Relaxed structures from a DFT study of an ordered monolayer of the carboxylic acid C3H6O2 (R-COOH → RCOO* + H*, R = ethyl, H* on a surface anion) on bare monoclinic HfO2(001)

They can include metastable forms, forms that only their symmetry keeps from distorting, and reference structures, such as a clean host or a free molecule. Many lattices were held, and may come from another functional. Learned potentials proposed many of the starting structures, and made any amorphous part.

A slab (3 C, 6 H, 8 Hf and 18 O atoms), relaxed in rev-vdW-DF2 with the first 6 atoms held:
35
Lattice="5.0895 0 0 0 5.1842 0 0 0 36" pbc="T T F"
O 4.043 3.686 1
O 1.29 1.035 1.263
Hf 2.806 4.949 1.895
Hf 0.106 2.399 2.099
O 1.55 3.67 2.667
O 3.633 1.3 2.998
O 3.936 3.966 3.574
O 0.867 1.607 4.002
Hf 2.476 2.812 4.465
Hf 4.748 0.222 4.829
O 1.25 4.188 5.283
O 3.18 1.306 5.748
O 3.606 3.849 6.158
O 0.431 0.962 6.685
Hf 2.074 4.959 7.106
Hf 4.309 2.376 7.47
O 0.863 3.538 7.913
O 2.767 1.31 8.389
O 3.188 3.959 8.791
O 0.006 1.588 9.314
Hf 1.64 2.75 9.749
Hf 3.948 0.178 10.127
O 0.484 4.202 10.569
H 1.445 0.232 10.886
O 2.145 0.968 10.887
O 3.121 3.386 11.333
O 4.386 1.581 11.89
C 3.952 2.742 12.117
H 4.505 4.521 13.142
H 1.357 2.861 13.328
C 4.367 3.454 13.38
C 0.518 2.862 14.038
H 3.495 3.409 14.06
H 0.348 1.822 14.356
H 0.804 3.454 14.921

A slab (3 C, 6 H, 8 Hf and 18 O atoms), relaxed in rev-vdW-DF2 with the first 6 atoms held:
35
Lattice="5.0895 0 0 0 5.1842 0 0 0 36" pbc="T T F"
O 4.043 3.686 1
O 1.29 1.035 1.263
Hf 2.806 4.949 1.895
Hf 0.106 2.399 2.099
O 1.55 3.67 2.667
O 3.633 1.3 2.998
O 3.942 3.972 3.566
O 0.851 1.623 4.028
Hf 2.489 2.803 4.456
Hf 4.747 0.212 4.837
O 1.279 4.212 5.251
O 3.169 1.289 5.746
O 3.627 3.819 6.133
O 0.386 0.893 6.759
Hf 2.085 4.939 7.078
Hf 4.323 2.392 7.489
O 0.922 3.459 7.837
O 2.754 1.297 8.377
O 3.221 3.963 8.741
O 4.999 1.773 9.489
Hf 1.689 2.727 9.742
Hf 3.812 0.242 10.087
O 0.575 4.377 10.435
H 1.179 5.101 10.81
O 2.244 1.177 10.887
O 3.005 3.716 11.288
O 4.12 0.017 12.443
C 3.461 4.128 12.445
H 1.34 2.362 13.011
H 3.749 2.358 13.544
C 3.191 3.305 13.666
C 1.698 2.994 13.838
H 1.101 3.918 13.866
H 3.601 3.84 14.534
H 1.536 2.445 14.777

A slab (3 C, 6 H, 8 Hf and 18 O atoms), relaxed in rev-vdW-DF2 with the first 6 atoms held:
35
Lattice="5.0895 0 0 0 5.1842 0 0 0 36" pbc="T T F"
O 4.043 3.686 1
O 1.29 1.035 1.263
Hf 2.806 4.949 1.895
Hf 0.106 2.399 2.099
O 1.55 3.67 2.667
O 3.633 1.3 2.998
O 3.942 3.972 3.566
O 0.85 1.625 4.029
Hf 2.489 2.804 4.456
Hf 4.746 0.213 4.838
O 1.279 4.214 5.25
O 3.168 1.291 5.747
O 3.627 3.82 6.133
O 0.384 0.89 6.762
Hf 2.086 4.939 7.078
Hf 4.323 2.393 7.49
O 0.926 3.454 7.832
O 2.753 1.296 8.381
O 3.222 3.964 8.74
O 4.997 1.777 9.49
Hf 1.691 2.725 9.74
Hf 3.808 0.246 10.087
O 0.581 4.379 10.42
H 1.181 5.1 10.81
O 2.243 1.181 10.895
O 3.014 3.712 11.284
O 4.16 0.004 12.418
C 3.565 4.078 12.413
H 0.41 2.262 13.153
H 2.969 2.256 13.325
C 3.551 3.15 13.589
C 4.99 2.778 13.981
H 0.474 3.679 14.244
H 3.055 3.67 14.427
H 4.982 2.094 14.842

A slab (6 C, 12 H, 24 Hf and 52 O atoms), relaxed in rev-vdW-DF2 with the first 18 atoms held:
94
Lattice="-10.179 5.1842 0 -5.0895 -5.1842 0 0 0 36" pbc="T T F"
O -11.226 -1.498 1
O -6.136 -1.498 1
O -11.226 3.686 1
O -13.978 1.035 1.263
O -8.889 1.035 1.263
O -3.799 1.035 1.263
Hf -12.462 -0.235 1.895
Hf -7.373 -0.235 1.895
Hf -2.283 -0.235 1.895
Hf -4.983 -2.785 2.099
Hf -10.072 2.399 2.099
Hf -4.983 2.399 2.099
O -8.629 -1.515 2.667
O -3.539 -1.515 2.667
O -8.629 3.67 2.667
O -6.546 -3.885 2.998
O -11.635 1.299 2.998
O -6.546 1.299 2.998
O -11.338 -1.215 3.559
O -6.242 -1.233 3.584
O -11.344 3.971 3.587
O -4.208 -3.613 3.988
O -9.301 1.598 3.964
O -4.197 1.57 3.987
Hf -7.707 2.812 4.449
Hf -7.702 -2.383 4.478
Hf -2.609 -2.401 4.471
Hf -5.439 -4.961 4.847
Hf -10.526 0.243 4.812
Hf -5.411 0.205 4.82
O -8.945 -1.002 5.269
O -8.974 4.141 5.34
O -3.89 -1.11 5.366
O -6.959 1.297 5.68
O -7.006 -3.906 5.759
O -12.095 1.293 5.754
O -11.672 -1.327 6.104
O -6.597 -1.362 6.191
O -1.482 -1.343 6.167
O -9.697 1.066 6.595
O -4.624 -4.147 6.698
O -4.618 0.973 6.653
Hf -3.045 -0.297 7.118
Hf -13.202 -0.245 7.111
Hf -8.098 -0.163 7.055
Hf -5.809 2.432 7.405
Hf -5.905 -2.836 7.542
Hf -10.926 2.41 7.537
O -9.341 -1.49 7.909
O -9.344 3.656 8.111
O -4.502 -1.39 8.181
O -7.366 1.365 8.241
O -7.484 -3.923 8.35
O -12.509 1.257 8.405
O -11.963 -1.308 8.679
O -1.927 -1.355 8.754
O -6.986 -1.245 8.881
O -9.999 1.49 9.211
O -4.985 1.687 9.298
O -5.134 -3.685 9.397
Hf -8.332 2.568 9.682
Hf -8.655 -2.142 9.817
Hf -3.411 -2.606 9.887
Hf -5.564 -0.112 9.872
Hf -11.313 0.161 10.039
Hf -1.68 0.349 10.104
O -3.648 -0.602 10.474
O -9.763 -0.866 10.789
O -7.17 1.105 10.761
O -7.617 -3.335 11.023
O -12.822 -1.034 10.967
O -12.279 1.632 10.989
O -10.809 4.329 11.425
H -7.493 0.812 11.634
O -9.552 2.481 11.585
O -6.018 -1.014 11.718
H -13.321 -0.704 11.732
O -4.573 -2.744 11.817
C -10.456 3.235 12.034
C -5.511 -2.05 12.301
H -12.186 3.002 13.206
H -10.935 0.79 13.342
H -8.12 -1.781 13.351
C -11.096 2.955 13.368
H -6.274 -3.512 13.606
C -6.069 -2.43 13.652
C -10.68 1.634 13.999
H -10.845 3.813 14.02
C -7.307 -1.649 14.079
H -7.09 -0.573 14.161
H -9.595 1.599 14.182
H -5.243 -2.309 14.378
H -11.194 1.492 14.961
H -7.659 -2 15.06

A slab (6 C, 12 H, 24 Hf and 52 O atoms), relaxed in rev-vdW-DF2 with the first 18 atoms held:
94
Lattice="-10.179 5.1842 0 -5.0895 -5.1842 0 0 0 36" pbc="T T F"
O -11.226 -1.498 1
O -6.136 -1.498 1
O -11.226 3.686 1
O -13.978 1.035 1.263
O -8.889 1.035 1.263
O -3.799 1.035 1.263
Hf -12.462 -0.235 1.895
Hf -7.373 -0.235 1.895
Hf -2.283 -0.235 1.895
Hf -4.983 -2.785 2.099
Hf -10.072 2.399 2.099
Hf -4.983 2.399 2.099
O -8.629 -1.515 2.667
O -3.539 -1.515 2.667
O -8.629 3.67 2.667
O -6.546 -3.885 2.998
O -11.635 1.299 2.998
O -6.546 1.299 2.998
O -11.325 -1.224 3.572
O -6.246 -1.216 3.587
O -11.334 3.975 3.567
O -4.235 -3.562 4.009
O -9.311 1.603 4.014
O -4.225 1.6 4.002
Hf -7.696 -2.393 4.468
Hf -2.616 -2.37 4.452
Hf -7.69 2.802 4.463
Hf -5.446 -4.95 4.826
Hf -10.511 0.206 4.832
Hf -5.424 0.216 4.839
O -8.906 4.227 5.23
O -8.926 -1.028 5.301
O -3.84 -1.003 5.289
O -7.014 -3.894 5.734
O -12.087 1.302 5.732
O -6.994 1.285 5.748
O -1.48 -1.34 6.129
O -11.654 -1.36 6.157
O -6.556 -1.362 6.198
O -4.683 -4.231 6.727
O -9.764 0.929 6.703
O -4.637 0.958 6.71
Hf -8.103 -0.257 7.11
Hf -13.212 -0.238 7.056
Hf -2.997 -0.239 7.114
Hf -10.981 2.382 7.423
Hf -5.837 2.363 7.501
Hf -5.831 -2.775 7.553
O -9.321 3.504 7.78
O -4.153 -1.691 7.938
O -9.367 -1.572 7.994
O -7.332 -3.939 8.382
O -12.517 1.284 8.356
O -7.421 1.273 8.367
O -12.101 -1.282 8.775
O -1.824 -1.278 8.79
O -7.007 -1.229 8.852
O -10.186 1.639 9.338
O -5.074 1.624 9.371
O -5.066 -3.476 9.541
Hf -8.538 2.709 9.634
Hf -3.302 -2.52 9.808
Hf -8.615 -2.323 9.906
Hf -11.295 0.144 9.983
Hf -1.277 0.271 10.107
Hf -6.334 0.281 10.164
O -4.496 -0.89 10.517
O -9.496 4.323 10.511
O -9.947 -1.065 10.741
H -13.992 -0.163 10.922
H -3.917 -0.189 10.934
O -2.793 1.255 10.896
O -7.577 1.639 10.94
O -12.731 1.071 10.96
O -2.041 -1.456 11.337
O -7.329 -1.297 11.409
O -0.916 0.066 12.437
C -1.568 -1.008 12.479
C -6.785 -0.92 12.537
O -6.001 0.065 12.477
H -8.576 -3.088 13.102
H -3.674 -2.776 13.12
H -11.432 2.454 13.645
C -1.826 -1.789 13.729
H -9.251 -1.549 13.691
H -6.303 -2.478 13.845
C -7.069 -1.679 13.798
C -8.466 -2.301 13.861
C -3.316 -2.104 13.914
H -3.92 -1.184 13.898
H -1.418 -1.216 14.573
H -6.869 -0.998 14.639
H -8.628 -2.753 14.85
H -3.475 -2.608 14.878

A slab (24 Hf and 48 O atoms), relaxed in rev-vdW-DF2 with the first 18 atoms held:
72
Lattice="-10.179 5.1842 0 -5.0895 -5.1842 0 0 0 36" pbc="T T F"
O -11.226 -1.498 1
O -6.136 -1.498 1
O -11.226 3.686 1
O -13.978 1.035 1.263
O -8.889 1.035 1.263
O -3.799 1.035 1.263
Hf -12.462 -0.235 1.895
Hf -7.373 -0.235 1.895
Hf -2.283 -0.235 1.895
Hf -4.983 -2.785 2.099
Hf -10.072 2.399 2.099
Hf -4.983 2.399 2.099
O -8.629 -1.515 2.667
O -3.539 -1.515 2.667
O -8.629 3.67 2.667
O -6.546 -3.885 2.998
O -11.635 1.299 2.998
O -6.546 1.299 2.998
O -11.333 -1.207 3.554
O -6.241 -1.228 3.573
O -11.341 3.963 3.619
O -4.22 -3.604 4.008
O -9.315 1.607 3.995
O -4.204 1.591 3.979
Hf -7.708 2.816 4.446
Hf -7.697 -2.386 4.454
Hf -2.599 -2.417 4.491
Hf -10.542 0.236 4.828
Hf -5.417 0.222 4.798
Hf -5.416 -4.975 4.865
O -8.926 -0.988 5.261
O -3.85 -1.045 5.29
O -8.954 4.144 5.335
O -6.989 -3.889 5.747
O -12.12 1.252 5.75
O -6.979 1.298 5.693
O -11.652 -1.339 6.078
O -6.563 -1.349 6.168
O -1.499 -1.391 6.279
O -4.611 0.977 6.624
O -4.649 -4.207 6.733
O -9.733 1.022 6.698
Hf -8.094 -0.191 7.046
Hf -13.173 -0.264 7.134
Hf -3.056 -0.287 7.078
Hf -5.82 2.432 7.393
Hf -5.874 -2.801 7.47
Hf -10.88 2.361 7.69
O -9.328 -1.522 7.887
O -4.321 -1.576 7.976
O -9.328 3.607 8.063
O -7.431 -3.918 8.328
O -7.284 1.252 8.288
O -12.536 1.244 8.469
O -11.953 -1.334 8.637
O -7.012 -1.293 8.882
O -1.948 -1.231 9.04
O -4.95 1.662 9.248
O -5.105 -3.644 9.463
O -10.135 1.639 9.504
Hf -8.794 -2.077 9.841
Hf -8.301 2.534 9.761
Hf -3.48 -2.434 9.867
Hf -5.99 0.137 9.94
Hf -1.587 0.555 10.009
Hf -11.675 0.133 10.226
O -4.467 -0.927 10.723
O -10.016 -0.909 10.762
O -13.189 -1.056 10.866
O -7.339 1.116 10.902
O -7.718 -3.351 10.991
O -12.566 1.728 11.098
